Relaxed structures from a DFT study of Cl at the coincidence interface of Mo(110) with N-terminated wurtzite AlN(000-1)

They can include metastable forms and reference structures, such as a clean host or a free molecule. Learned potentials proposed many of the starting structures, and made any amorphous part.

A periodic cell (Al40ClMo71N40), relaxed in r2SCAN with the first 32 atoms held:
152
Lattice="-2.7286 7.7175 0 -10.9142 0 0 -1.0442 -0.6612 23.7837" pbc="T T T"
N -10.884 4.419 20.343
N -5.427 4.419 20.343
N -8.123 -0.19 20.369
N -2.667 -0.19 20.369
N -10.875 1.337 20.422
N -5.418 1.337 20.422
N -8.164 2.907 20.392
N -2.707 2.907 20.392
N -13.583 5.993 20.377
N -8.126 5.993 20.377
Al -9.059 1.349 21.027
Al -3.602 1.349 21.027
Al -11.819 2.879 21.017
Al -6.362 2.879 21.017
Al -9.093 4.477 21.002
Al -3.636 4.477 21.002
Al -11.752 5.965 21.004
Al -6.295 5.965 21.004
Al -11.789 -0.212 21.061
Al -6.333 -0.212 21.061
Mo -10.664 1.088 23.52
Mo -5.207 1.088 23.52
Mo -7.94 1.014 23.633
Mo -2.483 1.014 23.633
Mo -8.805 3.602 23.628
Mo -3.348 3.602 23.628
Mo -9.786 6.134 23.608
Mo -4.329 6.134 23.608
Mo -11.526 3.683 23.651
Mo -6.069 3.683 23.651
Mo -12.526 6.201 23.652
Mo -7.07 6.201 23.652
Mo -10.525 0.428 2.022
Mo -7.812 0.429 1.995
Mo -5.074 0.431 2.015
Mo -2.362 0.43 2.002
Mo -11.42 2.983 2.005
Mo -8.71 2.982 2.014
Mo -5.957 2.984 2.012
Mo -3.252 2.985 2.019
Mo -12.353 5.558 2.032
Mo -9.616 5.578 2.042
Mo -6.898 5.56 2.028
Mo -4.152 5.578 2.031
Mo -9.62 1.703 4.248
Mo -1.429 1.704 4.24
Mo -10.52 4.273 4.248
Mo -7.801 4.278 4.238
Mo -5.073 4.275 4.247
Mo -2.343 4.277 4.244
Mo -8.709 6.857 4.243
Mo -3.263 6.857 4.23
Mo -6.897 1.709 4.253
Mo -4.149 1.708 4.254
Mo -11.446 6.846 4.267
Mo -5.978 6.852 4.254
Mo -11.453 2.983 6.44
Mo -12.34 5.58 6.442
Mo -10.528 0.409 6.483
Mo -7.784 0.428 6.464
Mo -5.081 0.412 6.471
Mo -2.336 0.414 6.481
Mo -8.712 2.998 6.492
Mo -5.981 2.995 6.458
Mo -3.257 2.968 6.454
Mo -9.63 5.558 6.489
Mo -6.896 5.554 6.467
Mo -4.165 5.557 6.466
Mo -9.632 1.72 8.667
Mo -6.919 1.708 8.723
Mo -4.186 1.68 8.665
Mo -1.434 1.653 8.719
Mo -10.564 4.291 8.721
Mo -7.795 4.272 8.69
Mo -5.06 4.276 8.706
Mo -8.674 6.835 8.706
Mo -3.228 6.81 8.725
Mo -11.381 6.927 8.697
Mo -5.963 6.852 8.705
Cl -2.237 4.373 9.178
Mo -3.298 2.902 10.844
Mo -10.582 0.398 10.924
Mo -5.13 0.398 10.882
Mo -2.29 0.447 10.872
Mo -7.733 0.464 10.86
Mo -11.436 2.859 10.93
Mo -8.859 2.956 10.919
Mo -6.084 2.983 10.892
Mo -9.552 5.488 10.89
Mo -4.252 5.485 10.882
Mo -12.146 5.63 10.88
Mo -6.713 5.59 10.917
N -3.577 1.357 12.727
N -6.362 -0.169 12.821
N -0.9 -0.153 12.835
N -9.017 1.351 12.773
N -9.076 4.421 12.868
N -3.623 4.446 12.857
N -11.777 2.914 13.044
N -6.309 2.905 13.025
N -11.82 5.975 13.002
N -6.393 5.963 13.043
Al -8.161 -0.203 13.508
Al -2.712 -0.205 13.501
Al -10.863 1.379 13.502
Al -5.409 1.368 13.484
Al -8.098 2.903 13.536
Al -2.663 2.919 13.509
Al -10.876 4.446 13.525
Al -5.415 4.441 13.527
Al -13.626 5.989 13.477
Al -8.182 5.981 13.504
N -8.138 -0.171 15.391
N -2.683 -0.168 15.383
N -10.847 1.343 15.389
N -5.391 1.339 15.377
N -8.149 2.898 15.409
N -2.699 2.898 15.394
N -10.863 4.448 15.424
N -5.403 4.444 15.426
N -13.619 5.993 15.38
N -8.172 5.99 15.396
Al -6.335 -0.183 16.001
Al -0.876 -0.184 15.994
Al -9.062 1.357 16.018
Al -3.606 1.359 16.012
Al -11.79 2.893 15.981
Al -6.324 2.891 15.988
Al -9.069 4.447 16.014
Al -3.607 4.45 16.005
Al -11.801 5.992 15.978
Al -6.345 5.99 15.972
N -11.798 -0.185 17.88
N -6.34 -0.183 17.884
N -9.077 1.356 17.903
N -3.62 1.357 17.899
N -11.807 2.882 17.881
N -6.347 2.881 17.885
N -9.067 4.446 17.895
N -3.608 4.448 17.89
N -11.801 5.993 17.87
N -6.344 5.993 17.867
Al -8.142 -0.189 18.487
Al -2.686 -0.189 18.485
Al -10.882 1.347 18.507
Al -5.423 1.347 18.51
Al -8.155 2.903 18.498
Al -2.698 2.904 18.496
Al -10.887 4.436 18.463
Al -5.427 4.438 18.461
Al -13.6 5.994 18.487
Al -8.143 5.993 18.487

A periodic cell (Al40ClMo72N40), relaxed in r2SCAN with the first 32 atoms held:
153
Lattice="-2.7286 7.7175 0 -10.9142 0 0 -1.0442 -0.6612 23.7837" pbc="T T T"
N -10.884 4.419 20.343
N -5.427 4.419 20.343
N -8.123 -0.19 20.369
N -2.667 -0.19 20.369
N -10.875 1.337 20.422
N -5.418 1.337 20.422
N -8.164 2.907 20.392
N -2.707 2.907 20.392
N -13.583 5.993 20.377
N -8.126 5.993 20.377
Al -9.059 1.349 21.027
Al -3.602 1.349 21.027
Al -11.819 2.879 21.017
Al -6.362 2.879 21.017
Al -9.093 4.477 21.002
Al -3.636 4.477 21.002
Al -11.752 5.965 21.004
Al -6.295 5.965 21.004
Al -11.789 -0.212 21.061
Al -6.333 -0.212 21.061
Mo -10.664 1.088 23.52
Mo -5.207 1.088 23.52
Mo -7.94 1.014 23.633
Mo -2.483 1.014 23.633
Mo -8.805 3.602 23.628
Mo -3.348 3.602 23.628
Mo -9.786 6.134 23.608
Mo -4.329 6.134 23.608
Mo -11.526 3.683 23.651
Mo -6.069 3.683 23.651
Mo -12.526 6.201 23.652
Mo -7.07 6.201 23.652
Mo -10.534 0.418 2.001
Mo -7.814 0.412 1.983
Mo -5.076 0.419 2.001
Mo -2.358 0.41 1.981
Mo -11.426 2.966 1.992
Mo -8.714 2.97 1.996
Mo -5.964 2.972 1.989
Mo -3.256 2.969 2
Mo -12.355 5.545 2.013
Mo -6.899 5.548 2.014
Mo -9.615 5.559 2.017
Mo -4.153 5.562 2.02
Mo -9.618 1.68 4.211
Mo -6.895 1.689 4.217
Mo -4.158 1.676 4.205
Mo -1.435 1.687 4.219
Mo -10.528 4.255 4.226
Mo -7.798 4.251 4.206
Mo -5.069 4.251 4.223
Mo -2.343 4.251 4.218
Mo -11.444 6.834 4.214
Mo -8.713 6.832 4.217
Mo -5.981 6.827 4.219
Mo -3.255 6.828 4.213
Mo -10.539 0.394 6.438
Mo -7.803 0.379 6.423
Mo -5.083 0.374 6.408
Mo -2.341 0.366 6.435
Mo -11.449 2.952 6.43
Mo -8.718 2.961 6.442
Mo -5.988 2.952 6.411
Mo -3.251 2.957 6.431
Mo -12.354 5.52 6.429
Mo -9.623 5.517 6.42
Mo -6.889 5.517 6.43
Mo -4.163 5.522 6.451
Mo -4.217 1.636 8.6
Mo -9.623 1.677 8.619
Mo -7.799 4.229 8.633
Mo -5.097 4.231 8.648
Mo -8.682 6.811 8.634
Mo -11.387 6.865 8.615
Mo -1.456 1.618 8.654
Mo -6.935 1.664 8.664
Mo -2.309 4.23 8.663
Mo -10.502 4.261 8.656
Mo -5.974 6.792 8.653
Mo -3.217 6.805 8.665
Mo -2.254 0.304 10.85
Mo -11.384 2.777 10.843
Mo -9.448 5.436 10.844
Mo -4.26 5.503 10.818
Mo -5.256 0.21 10.857
Mo -10.615 0.401 10.89
Mo -7.747 0.537 10.911
Mo -3.776 2.435 10.876
Mo -8.882 2.926 10.929
Mo -6.175 2.998 10.927
Mo -6.726 5.553 10.918
Cl -2.323 4.184 10.995
Mo -11.831 5.95 10.955
N -9.015 1.397 12.834
N -6.364 -0.122 12.863
N -0.896 -0.118 12.855
N -3.576 1.385 12.877
N -9.082 4.448 12.875
N -11.791 2.932 13.016
N -6.344 2.935 13.045
N -6.407 5.992 13.024
N -3.691 4.536 13.129
N -11.836 6.019 13.085
Al -8.161 -0.162 13.549
Al -2.711 -0.181 13.541
Al -10.875 1.414 13.518
Al -5.409 1.4 13.518
Al -10.887 4.461 13.54
Al -8.197 6.018 13.516
Al -8.123 2.933 13.579
Al -2.692 2.965 13.567
Al -5.455 4.478 13.603
Al -13.654 6.045 13.575
N -2.688 -0.158 15.419
N -8.136 -0.138 15.428
N -10.857 1.373 15.409
N -5.404 1.373 15.412
N -8.164 2.926 15.444
N -2.691 2.921 15.449
N -10.869 4.468 15.44
N -8.18 6.018 15.409
N -5.451 4.465 15.495
N -13.611 6.044 15.461
Al -6.338 -0.154 16.02
Al -0.883 -0.149 16.032
Al -9.075 1.381 16.038
Al -3.611 1.383 16.029
Al -11.793 2.917 16.009
Al -6.345 2.909 16.029
Al -9.078 4.475 16.031
Al -3.623 4.48 16.004
Al -11.797 6.02 16.003
Al -6.363 6.016 16.013
N -11.805 -0.163 17.909
N -6.342 -0.17 17.901
N -9.084 1.37 17.92
N -3.626 1.371 17.915
N -11.807 2.898 17.903
N -6.357 2.889 17.915
N -9.071 4.462 17.909
N -3.616 4.463 17.9
N -11.798 6.006 17.892
N -6.354 6.011 17.897
Al -8.145 -0.176 18.491
Al -2.692 -0.173 18.494
Al -10.886 1.363 18.518
Al -5.425 1.358 18.517
Al -8.162 2.915 18.505
Al -2.704 2.92 18.494
Al -10.889 4.45 18.471
Al -5.431 4.45 18.463
Al -13.605 6.006 18.486
Al -8.149 6.007 18.497

A slab (Al40ClMo72N40, net moment 6.3 μB), relaxed in r2SCAN with the first 32 atoms held:
153
Lattice="-2.7286 7.7175 0 -10.9142 0 0 0 0 34.56" pbc="T T F"
N -8.164 2.907 13.831
N -2.707 2.907 13.831
N -10.884 4.419 13.782
N -5.427 4.419 13.782
N -8.126 5.993 13.817
N -2.669 5.993 13.817
N -10.852 7.528 13.809
N -5.396 7.528 13.809
N -10.875 1.337 13.861
N -5.418 1.337 13.861
Al -9.093 4.477 14.441
Al -3.636 4.477 14.441
Al -11.752 5.965 14.443
Al -6.295 5.965 14.443
Al -9.059 1.349 14.467
Al -3.602 1.349 14.467
Al -11.819 2.879 14.457
Al -6.362 2.879 14.457
Al -9.062 7.506 14.5
Al -3.604 7.506 14.5
Mo -10.664 1.088 16.959
Mo -5.207 1.088 16.959
Mo -9.786 6.134 17.048
Mo -4.329 6.134 17.048
Mo -7.94 1.014 17.072
Mo -2.483 1.014 17.072
Mo -8.805 3.602 17.067
Mo -3.348 3.602 17.067
Mo -11.526 3.683 17.09
Mo -6.069 3.683 17.09
Mo -12.526 6.201 17.091
Mo -7.07 6.201 17.091
N -11.808 2.896 6.503
N -6.351 2.896 6.503
N -9.079 7.528 6.5
N -3.622 7.528 6.5
N -9.083 1.353 6.619
N -3.626 1.353 6.619
N -9.078 4.442 6.627
N -3.621 4.442 6.627
N -11.805 5.981 6.627
N -6.348 5.981 6.627
Al -10.947 1.353 6.898
Al -5.49 1.353 6.898
Al -8.089 2.896 6.956
Al -2.632 2.896 6.956
Al -10.915 4.377 6.963
Al -5.458 4.377 6.964
Al -8.186 6.047 6.956
Al -2.729 6.047 6.955
Al -10.817 7.528 6.954
Al -5.359 7.528 6.953
N -10.861 1.353 8.888
N -5.404 1.353 8.888
N -8.159 2.893 8.902
N -2.702 2.893 8.901
N -10.865 4.452 8.907
N -5.407 4.452 8.907
N -8.134 5.968 8.897
N -2.677 5.968 8.897
N -10.886 7.531 8.9
N -5.429 7.531 8.899
Al -9.081 1.353 9.441
Al -3.624 1.353 9.441
Al -11.793 2.887 9.399
Al -6.336 2.887 9.399
Al -9.064 4.439 9.443
Al -3.607 4.439 9.443
Al -11.794 5.987 9.441
Al -6.337 5.987 9.441
Al -9.06 7.531 9.393
Al -3.603 7.531 9.393
N -11.809 2.884 11.345
N -6.352 2.884 11.345
N -9.069 7.527 11.333
N -3.612 7.527 11.333
N -9.077 1.354 11.368
N -3.62 1.354 11.368
N -9.072 4.445 11.358
N -3.615 4.445 11.358
N -11.799 5.987 11.354
N -6.342 5.987 11.354
Al -10.883 1.344 11.901
Al -5.426 1.344 11.902
Al -8.156 2.9 11.903
Al -2.699 2.9 11.903
Al -10.887 4.43 11.88
Al -5.43 4.431 11.88
Al -8.147 5.992 11.896
Al -2.69 5.992 11.896
Al -10.867 7.529 11.895
Al -5.41 7.529 11.895
Mo -9.751 2.329 19.232
Mo -7.006 2.326 19.226
Mo -4.295 2.329 19.232
Mo -1.547 2.326 19.225
Mo -7.94 4.907 19.247
Mo -2.482 4.907 19.245
Mo -11.583 7.488 19.213
Mo -8.841 7.492 19.232
Mo -6.125 7.489 19.214
Mo -3.383 7.491 19.232
Mo -10.65 4.918 19.255
Mo -5.195 4.918 19.253
Mo -5.203 1.05 21.461
Mo -10.656 1.051 21.461
Mo -7.931 1.053 21.464
Mo -2.474 1.052 21.459
Mo -11.568 3.623 21.469
Mo -8.836 3.617 21.465
Mo -6.113 3.624 21.468
Mo -3.38 3.617 21.463
Mo -12.48 6.198 21.468
Mo -9.755 6.202 21.464
Mo -7.025 6.197 21.468
Mo -4.296 6.202 21.461
Mo -9.745 2.336 23.705
Mo -7.022 2.336 23.701
Mo -4.29 2.339 23.694
Mo -1.561 2.336 23.694
Mo -10.657 4.905 23.698
Mo -7.934 4.916 23.697
Mo -5.205 4.907 23.695
Mo -2.477 4.916 23.696
Mo -11.569 7.484 23.701
Mo -8.844 7.485 23.697
Mo -6.114 7.484 23.694
Mo -3.389 7.485 23.693
Mo -5.205 1.054 25.942
Mo -2.474 1.055 25.935
Mo -11.566 3.626 25.928
Mo -6.093 3.636 25.922
Mo -3.384 3.623 25.932
Mo -12.481 6.18 25.919
Mo -9.758 6.197 25.937
Mo -7.026 6.195 25.933
Mo -4.293 6.202 25.939
Mo -10.651 1.046 25.955
Mo -7.933 1.053 25.958
Mo -8.833 3.614 25.956
Mo -2.47 4.913 28.047
Mo -6.978 2.315 28.106
Mo -4.315 2.337 28.071
Mo -1.552 2.331 28.061
Mo -9.823 2.382 28.11
Mo -10.656 4.925 28.07
Mo -7.924 4.917 28.051
Mo -5.199 4.898 28.057
Mo -8.786 7.446 28.063
Mo -11.543 7.466 28.098
Mo -6.104 7.489 28.066
Mo -3.403 7.478 28.055
Cl -8.493 1.454 30.009

A slab (Al40ClMo71N40, net moment 6.3 μB), relaxed in r2SCAN with the first 32 atoms held:
152
Lattice="-2.7286 7.7175 0 -10.9142 0 0 0 0 34.56" pbc="T T F"
N -8.164 2.907 13.831
N -2.707 2.907 13.831
N -10.884 4.419 13.782
N -5.427 4.419 13.782
N -8.126 5.993 13.817
N -2.669 5.993 13.817
N -10.852 7.528 13.809
N -5.396 7.528 13.809
N -10.875 1.337 13.861
N -5.418 1.337 13.861
Al -9.093 4.477 14.441
Al -3.636 4.477 14.441
Al -11.752 5.965 14.443
Al -6.295 5.965 14.443
Al -9.059 1.349 14.467
Al -3.602 1.349 14.467
Al -11.819 2.879 14.457
Al -6.362 2.879 14.457
Al -9.062 7.506 14.5
Al -3.604 7.506 14.5
Mo -10.664 1.088 16.959
Mo -5.207 1.088 16.959
Mo -9.786 6.134 17.048
Mo -4.329 6.134 17.048
Mo -7.94 1.014 17.072
Mo -2.483 1.014 17.072
Mo -8.805 3.602 17.067
Mo -3.348 3.602 17.067
Mo -11.526 3.683 17.09
Mo -6.069 3.683 17.09
Mo -12.526 6.201 17.091
Mo -7.07 6.201 17.091
N -11.808 2.896 6.503
N -6.351 2.896 6.503
N -9.079 7.528 6.501
N -3.622 7.528 6.5
N -9.083 1.353 6.619
N -3.626 1.353 6.619
N -9.077 4.442 6.627
N -3.62 4.442 6.626
N -11.804 5.981 6.626
N -6.347 5.981 6.627
Al -10.946 1.353 6.898
Al -5.489 1.353 6.898
Al -8.089 2.896 6.955
Al -2.632 2.896 6.955
Al -10.914 4.377 6.963
Al -5.457 4.376 6.963
Al -8.185 6.046 6.956
Al -2.728 6.046 6.955
Al -10.817 7.528 6.954
Al -5.359 7.528 6.953
N -10.861 1.353 8.888
N -5.403 1.353 8.887
N -8.158 2.893 8.901
N -2.701 2.893 8.901
N -10.865 4.452 8.907
N -5.407 4.452 8.907
N -8.134 5.968 8.897
N -2.677 5.968 8.897
N -10.886 7.531 8.899
N -5.429 7.531 8.899
Al -9.081 1.353 9.441
Al -3.623 1.353 9.441
Al -11.793 2.887 9.399
Al -6.336 2.887 9.399
Al -9.064 4.439 9.443
Al -3.607 4.439 9.443
Al -11.794 5.987 9.441
Al -6.337 5.987 9.441
Al -9.06 7.531 9.393
Al -3.603 7.531 9.393
N -11.809 2.884 11.345
N -6.352 2.884 11.345
N -9.069 7.527 11.333
N -3.612 7.527 11.333
N -9.077 1.354 11.368
N -3.62 1.354 11.368
N -9.072 4.445 11.358
N -3.615 4.445 11.358
N -11.799 5.987 11.354
N -6.342 5.987 11.354
Al -10.883 1.344 11.901
Al -5.426 1.344 11.902
Al -8.156 2.9 11.903
Al -2.699 2.9 11.903
Al -10.886 4.43 11.88
Al -5.429 4.43 11.88
Al -8.147 5.992 11.896
Al -2.69 5.992 11.896
Al -10.867 7.529 11.894
Al -5.41 7.529 11.895
Mo -9.751 2.33 19.233
Mo -7.004 2.323 19.227
Mo -4.295 2.328 19.231
Mo -1.55 2.326 19.226
Mo -7.937 4.906 19.245
Mo -2.482 4.907 19.244
Mo -11.584 7.487 19.214
Mo -8.84 7.493 19.229
Mo -6.127 7.487 19.217
Mo -3.385 7.494 19.229
Mo -10.649 4.918 19.254
Mo -5.194 4.917 19.257
Mo -7.922 1.05 21.464
Mo -10.659 1.051 21.458
Mo -5.199 1.052 21.47
Mo -2.476 1.054 21.458
Mo -11.574 3.627 21.47
Mo -8.833 3.616 21.461
Mo -6.108 3.624 21.466
Mo -3.381 3.616 21.471
Mo -12.481 6.203 21.458
Mo -9.752 6.198 21.457
Mo -7.029 6.201 21.471
Mo -4.293 6.198 21.466
Mo -9.751 2.339 23.685
Mo -7.022 2.337 23.7
Mo -4.293 2.333 23.71
Mo -1.563 2.331 23.692
Mo -10.655 4.906 23.679
Mo -7.929 4.912 23.7
Mo -5.209 4.907 23.694
Mo -2.481 4.9 23.706
Mo -11.573 7.475 23.686
Mo -8.835 7.493 23.714
Mo -6.108 7.482 23.697
Mo -3.394 7.485 23.689
Mo -10.671 1.054 25.921
Mo -7.94 1.067 25.944
Mo -11.569 3.626 25.948
Mo -8.847 3.62 25.925
Mo -3.377 3.644 25.915
Mo -12.464 6.22 25.892
Mo -9.743 6.202 25.939
Mo -7.005 6.184 25.93
Mo -4.293 6.196 25.932
Mo -5.19 1.042 25.958
Mo -2.5 1.072 25.959
Mo -6.082 3.605 25.953
Mo -7.09 2.305 28.023
Mo -10.649 4.892 28.042
Mo -2.453 4.958 28.044
Mo -8.867 7.415 28.007
Mo -11.622 7.463 28.031
Mo -3.4 7.506 28.046
Mo -9.776 2.328 28.062
Mo -1.582 2.329 28.055
Mo -7.923 4.847 28.053
Mo -5.243 4.943 28.07
Mo -6.068 7.363 28.062
Cl -3.502 3.372 29.597

A slab (Al40ClMo72N40, net moment 5.3 μB), relaxed in r2SCAN with the first 32 atoms held:
153
Lattice="-2.7286 7.7175 0 -10.9142 0 0 0 0 34.56" pbc="T T F"
N -8.164 2.907 13.831
N -2.707 2.907 13.831
N -10.884 4.419 13.782
N -5.427 4.419 13.782
N -8.126 5.993 13.817
N -2.669 5.993 13.817
N -10.852 7.528 13.809
N -5.396 7.528 13.809
N -10.875 1.337 13.861
N -5.418 1.337 13.861
Al -9.093 4.477 14.441
Al -3.636 4.477 14.441
Al -11.752 5.965 14.443
Al -6.295 5.965 14.443
Al -9.059 1.349 14.467
Al -3.602 1.349 14.467
Al -11.819 2.879 14.457
Al -6.362 2.879 14.457
Al -9.062 7.506 14.5
Al -3.604 7.506 14.5
Mo -10.664 1.088 16.959
Mo -5.207 1.088 16.959
Mo -9.786 6.134 17.048
Mo -4.329 6.134 17.048
Mo -7.94 1.014 17.072
Mo -2.483 1.014 17.072
Mo -8.805 3.602 17.067
Mo -3.348 3.602 17.067
Mo -11.526 3.683 17.09
Mo -6.069 3.683 17.09
Mo -12.526 6.201 17.091
Mo -7.07 6.201 17.091
Cl -9.056 1.356 4.66
N -9.081 1.354 6.449
N -11.807 2.897 6.517
N -6.35 2.894 6.517
N -9.078 7.528 6.513
N -3.621 7.531 6.513
N -3.624 1.353 6.622
N -9.081 4.44 6.623
N -3.621 4.44 6.628
N -11.808 5.987 6.62
N -6.347 5.98 6.63
Al -10.951 1.355 6.912
Al -5.486 1.352 6.904
Al -10.816 7.527 6.95
Al -8.089 2.899 6.952
Al -2.632 2.896 6.96
Al -10.917 4.383 6.962
Al -5.457 4.376 6.968
Al -8.185 6.044 6.96
Al -2.731 6.045 6.954
Al -5.36 7.527 6.958
N -10.85 1.354 8.878
N -5.403 1.352 8.892
N -8.166 2.883 8.885
N -2.702 2.893 8.905
N -10.863 4.456 8.906
N -5.408 4.452 8.911
N -8.134 5.964 8.9
N -2.676 5.968 8.896
N -10.893 7.542 8.882
N -5.429 7.532 8.903
Al -3.624 1.353 9.445
Al -11.79 2.887 9.394
Al -6.341 2.886 9.394
Al -9.063 4.434 9.441
Al -3.607 4.439 9.445
Al -11.793 5.992 9.438
Al -6.337 5.988 9.444
Al -9.065 7.53 9.387
Al -3.6 7.534 9.39
Al -9.082 1.353 9.46
N -11.808 2.884 11.343
N -6.355 2.884 11.343
N -9.071 7.526 11.329
N -3.611 7.528 11.331
N -9.077 1.354 11.375
N -3.621 1.354 11.371
N -9.071 4.442 11.356
N -3.615 4.446 11.36
N -11.798 5.988 11.351
N -6.342 5.987 11.356
Al -10.885 1.345 11.905
Al -5.428 1.343 11.9
Al -8.155 2.902 11.908
Al -2.699 2.901 11.903
Al -10.887 4.431 11.879
Al -5.43 4.43 11.88
Al -8.148 5.992 11.895
Al -2.689 5.994 11.896
Al -10.866 7.527 11.899
Al -5.409 7.529 11.895
Mo -9.752 2.329 19.231
Mo -7.005 2.326 19.226
Mo -4.295 2.329 19.231
Mo -1.548 2.326 19.226
Mo -7.94 4.907 19.246
Mo -2.482 4.907 19.246
Mo -11.582 7.489 19.214
Mo -8.84 7.492 19.232
Mo -6.125 7.489 19.214
Mo -3.383 7.492 19.232
Mo -10.651 4.918 19.254
Mo -5.194 4.918 19.253
Mo -10.658 1.05 21.461
Mo -5.201 1.05 21.461
Mo -7.931 1.052 21.461
Mo -2.473 1.052 21.461
Mo -11.569 3.624 21.467
Mo -8.837 3.618 21.464
Mo -6.112 3.624 21.466
Mo -3.38 3.618 21.464
Mo -12.481 6.197 21.467
Mo -9.754 6.201 21.463
Mo -7.024 6.197 21.467
Mo -4.297 6.201 21.463
Mo -9.748 2.339 23.698
Mo -7.021 2.336 23.695
Mo -4.291 2.339 23.698
Mo -1.564 2.336 23.695
Mo -10.659 4.907 23.699
Mo -7.932 4.913 23.697
Mo -5.202 4.907 23.699
Mo -2.475 4.913 23.697
Mo -11.569 7.484 23.696
Mo -8.842 7.483 23.696
Mo -6.112 7.484 23.696
Mo -3.385 7.484 23.696
Mo -10.66 1.052 25.938
Mo -7.931 1.051 25.939
Mo -5.203 1.052 25.938
Mo -2.474 1.051 25.939
Mo -11.569 3.626 25.938
Mo -8.84 3.622 25.938
Mo -6.112 3.626 25.938
Mo -3.383 3.622 25.938
Mo -12.479 6.196 25.937
Mo -9.75 6.197 25.939
Mo -7.022 6.196 25.937
Mo -4.293 6.197 25.939
Mo -9.751 2.34 28.063
Mo -7.021 2.338 28.063
Mo -4.293 2.34 28.063
Mo -1.564 2.338 28.063
Mo -10.659 4.909 28.063
Mo -7.931 4.911 28.064
Mo -5.202 4.909 28.063
Mo -2.474 4.911 28.064
Mo -11.57 7.483 28.063
Mo -8.84 7.481 28.063
Mo -6.113 7.483 28.063
Mo -3.383 7.481 28.063

A slab (Al40ClMo72N40, net moment 5.3 μB), relaxed in r2SCAN with the first 32 atoms held:
153
Lattice="-2.7286 7.7175 0 -10.9142 0 0 0 0 34.56" pbc="T T F"
N -8.164 2.907 13.831
N -2.707 2.907 13.831
N -10.884 4.419 13.782
N -5.427 4.419 13.782
N -8.126 5.993 13.817
N -2.669 5.993 13.817
N -10.852 7.528 13.809
N -5.396 7.528 13.809
N -10.875 1.337 13.861
N -5.418 1.337 13.861
Al -9.093 4.477 14.441
Al -3.636 4.477 14.441
Al -11.752 5.965 14.443
Al -6.295 5.965 14.443
Al -9.059 1.349 14.467
Al -3.602 1.349 14.467
Al -11.819 2.879 14.457
Al -6.362 2.879 14.457
Al -9.062 7.506 14.5
Al -3.604 7.506 14.5
Mo -10.664 1.088 16.959
Mo -5.207 1.088 16.959
Mo -9.786 6.134 17.048
Mo -4.329 6.134 17.048
Mo -7.94 1.014 17.072
Mo -2.483 1.014 17.072
Mo -8.805 3.602 17.067
Mo -3.348 3.602 17.067
Mo -11.526 3.683 17.09
Mo -6.069 3.683 17.09
Mo -12.526 6.201 17.091
Mo -7.07 6.201 17.091
Cl -6.356 2.908 4.671
N -6.35 2.894 6.459
N -9.08 4.44 6.521
N -3.624 4.437 6.521
N -9.081 7.526 6.512
N -3.623 7.524 6.506
N -9.073 1.353 6.62
N -3.622 1.355 6.62
N -11.805 2.891 6.625
N -11.814 5.979 6.627
N -6.357 5.978 6.623
Al -8.222 5.985 6.904
Al -2.763 5.981 6.905
Al -10.912 1.288 6.957
Al -5.455 1.286 6.956
Al -8.191 2.956 6.964
Al -2.726 2.956 6.961
Al -10.819 4.436 6.964
Al -5.36 4.441 6.962
Al -10.819 7.523 6.955
Al -5.362 7.525 6.956
N -10.859 1.369 8.898
N -5.411 1.379 8.882
N -8.123 2.878 8.89
N -2.679 2.875 8.904
N -10.889 4.437 8.91
N -5.438 4.427 8.893
N -8.131 5.984 8.891
N -2.677 5.983 8.893
N -10.888 7.527 8.901
N -5.431 7.525 8.901
Al -3.616 1.349 9.446
Al -9.065 1.353 9.447
Al -11.797 2.89 9.449
Al -9.058 4.442 9.39
Al -3.608 4.441 9.389
Al -11.808 5.984 9.438
Al -6.348 5.98 9.435
Al -9.06 7.527 9.388
Al -3.603 7.525 9.394
Al -6.339 2.891 9.468
N -9.072 4.441 11.334
N -3.617 4.442 11.333
N -9.068 7.531 11.33
N -3.612 7.53 11.334
N -9.077 1.355 11.369
N -3.624 1.352 11.368
N -11.809 2.882 11.368
N -6.351 2.882 11.375
N -11.798 5.986 11.355
N -6.339 5.984 11.352
Al -10.882 1.34 11.911
Al -5.425 1.338 11.916
Al -8.164 2.905 11.908
Al -2.706 2.904 11.903
Al -10.881 4.433 11.879
Al -5.423 4.435 11.884
Al -8.148 5.988 11.885
Al -2.691 5.988 11.886
Al -10.866 7.528 11.894
Al -5.41 7.527 11.894
Mo -9.751 2.329 19.231
Mo -7.005 2.326 19.226
Mo -4.294 2.329 19.231
Mo -1.548 2.326 19.226
Mo -7.939 4.907 19.246
Mo -2.482 4.907 19.246
Mo -11.582 7.489 19.214
Mo -8.84 7.492 19.232
Mo -6.125 7.489 19.214
Mo -3.383 7.492 19.231
Mo -10.651 4.918 19.254
Mo -5.194 4.918 19.254
Mo -10.658 1.05 21.461
Mo -5.201 1.05 21.461
Mo -7.93 1.052 21.461
Mo -2.473 1.052 21.461
Mo -11.569 3.624 21.467
Mo -8.837 3.618 21.464
Mo -6.112 3.624 21.466
Mo -3.38 3.618 21.464
Mo -12.481 6.197 21.467
Mo -9.754 6.201 21.463
Mo -7.024 6.197 21.467
Mo -4.296 6.201 21.463
Mo -9.748 2.339 23.698
Mo -7.021 2.336 23.695
Mo -4.291 2.339 23.698
Mo -1.564 2.336 23.695
Mo -10.659 4.908 23.699
Mo -7.932 4.913 23.697
Mo -5.202 4.908 23.699
Mo -2.474 4.913 23.697
Mo -11.569 7.484 23.696
Mo -8.842 7.484 23.696
Mo -6.112 7.484 23.696
Mo -3.385 7.484 23.696
Mo -10.66 1.052 25.938
Mo -7.931 1.051 25.939
Mo -5.203 1.052 25.938
Mo -2.474 1.051 25.939
Mo -11.569 3.626 25.938
Mo -8.84 3.622 25.938
Mo -6.112 3.626 25.938
Mo -3.383 3.622 25.938
Mo -12.479 6.196 25.937
Mo -9.75 6.197 25.939
Mo -7.022 6.196 25.937
Mo -4.293 6.197 25.939
Mo -9.751 2.34 28.063
Mo -7.021 2.338 28.063
Mo -4.293 2.34 28.063
Mo -1.564 2.338 28.063
Mo -10.659 4.909 28.063
Mo -7.931 4.911 28.064
Mo -5.202 4.909 28.063
Mo -2.474 4.911 28.064
Mo -11.57 7.483 28.063
Mo -8.84 7.481 28.063
Mo -6.113 7.483 28.063
Mo -3.383 7.481 28.063
